Relaxed surfaces of Cd2TiO4 (Fd-3m)

Miller indices refer to the conventional cell with roughly a = 9.1 Å. A slab's termination, or an adsorbate's site, needn't be the most stable one. Unless it was free, the lattice is the bulk crystal's, which may come from another functional.

A (100) slab (20 Cd, 40 O and 10 Ti atoms), relaxed in r2SCAN with the first 26 atoms held:
70
Lattice="6.3573 0 0 0 6.3573 0 0 0 37.2986" pbc="T T F"
O 3.265 0 14.215
O 6.271 0 14.215
Ti 4.768 0 15.278
O 4.768 1.503 16.341
O 4.768 4.854 16.341
Cd 0 3.179 16.402
Cd 3.179 3.179 16.402
O 1.589 1.503 16.463
O 1.589 4.854 16.463
Ti 1.589 0 17.525
O 0.086 0 18.588
O 3.092 0 18.588
Cd 4.768 1.589 18.649
Cd 4.768 4.768 18.649
O 0.086 3.179 18.71
O 3.092 3.179 18.71
Ti 1.589 3.179 19.773
O 1.589 1.676 20.836
O 1.589 4.682 20.836
Cd 0 0 20.897
Cd 3.179 0 20.897
O 4.768 1.676 20.958
O 4.768 4.682 20.958
Ti 4.768 3.179 22.021
O 3.265 3.179 23.084
O 6.271 3.179 23.084
O 1.841 1.268 7.383
O 1.349 5.095 7.381
Cd 1.598 3.182 7.721
Ti 1.592 0.003 8.553
O 6.314 0.08 9.576
O 3.224 6.28 9.575
Cd 4.721 1.648 9.651
O 0.116 3.181 9.704
O 3.064 3.179 9.707
Cd 4.817 4.712 9.65
Ti 1.589 3.18 10.826
O 1.6 1.658 11.848
O 1.58 4.702 11.848
Cd 6.337 0.019 11.889
Cd 3.2 6.341 11.887
O 4.757 1.693 11.975
O 4.779 4.667 11.975
Ti 4.769 3.18 13.051
O 3.253 3.185 14.1
O 6.284 3.173 14.099
Cd 1.596 1.581 14.16
Cd 1.586 4.777 14.16
Cd 1.586 1.598 23.139
Cd 1.596 4.759 23.138
O 3.253 0.006 23.199
O 6.284 6.352 23.2
Ti 4.769 0.001 24.248
O 4.779 1.488 25.323
O 4.757 4.872 25.323
Cd 3.2 3.163 25.412
Cd 6.337 3.197 25.41
O 1.58 1.524 25.451
O 1.6 4.837 25.451
Ti 1.589 0.001 26.472
O 0.116 0.003 27.595
O 3.064 0.001 27.592
Cd 4.817 1.533 27.648
Cd 4.721 4.827 27.648
O 3.224 3.101 27.724
O 6.314 3.258 27.723
Ti 1.592 3.182 28.746
Cd 1.598 0.004 29.578
O 1.349 1.917 29.917
O 1.841 4.447 29.916

A (100) slab (20 Cd, 40 O and 10 Ti atoms), relaxed in r2SCAN with the first 26 atoms held:
70
Lattice="6.3573 0 0 0 6.3573 0 0 0 37.1765" pbc="T T F"
O 0.086 3.179 14.154
O 3.092 3.179 14.154
Ti 1.589 3.179 15.217
Cd 0 0 16.341
Cd 3.179 0 16.341
O 1.589 1.676 16.28
O 1.589 4.682 16.28
O 4.768 1.676 16.402
O 4.768 4.682 16.402
Ti 4.768 3.179 17.464
O 3.265 3.179 18.527
O 6.271 3.179 18.527
O 3.265 0 18.649
O 6.271 0 18.649
Cd 1.589 1.589 18.588
Cd 1.589 4.768 18.588
Ti 4.768 0 19.712
O 4.768 1.503 20.775
Cd 0 3.179 20.836
Cd 3.179 3.179 20.836
O 4.768 4.854 20.775
O 1.589 1.503 20.897
O 1.589 4.854 20.897
Ti 1.589 0 21.96
O 0.086 0 23.023
O 3.092 0 23.023
O 4.765 1.915 7.294
O 4.765 4.442 7.294
Cd 4.766 0 7.668
Ti 4.766 3.179 8.485
O 0.046 3.179 9.508
O 3.129 3.179 9.511
O 3.29 0 9.647
O 6.242 0 9.647
Cd 1.588 1.531 9.592
Cd 1.588 4.826 9.592
Ti 4.766 0 10.766
O 4.767 1.522 11.786
Cd 0.018 3.179 11.825
Cd 3.157 3.179 11.825
O 4.767 4.835 11.786
O 1.588 1.487 11.915
O 1.588 4.87 11.915
Ti 1.589 0 12.99
O 0.073 0 14.039
O 3.104 0 14.038
Cd 4.768 1.598 14.099
Cd 4.768 4.759 14.099
Cd 4.768 1.581 23.077
O 0.073 3.179 23.138
O 3.104 3.179 23.138
Cd 4.768 4.777 23.077
Ti 1.589 3.179 24.187
O 1.588 1.692 25.261
O 1.588 4.666 25.261
Cd 0.018 0 25.352
Cd 3.157 0 25.352
O 4.767 1.656 25.39
O 4.767 4.701 25.39
Ti 4.766 3.179 26.41
O 3.29 3.179 27.53
O 6.242 3.179 27.53
Cd 1.588 1.647 27.585
Cd 1.588 4.71 27.585
O 0.046 0 27.668
O 3.129 0 27.666
Ti 4.766 0 28.691
Cd 4.766 3.179 29.508
O 4.765 1.264 29.883
O 4.765 5.094 29.883
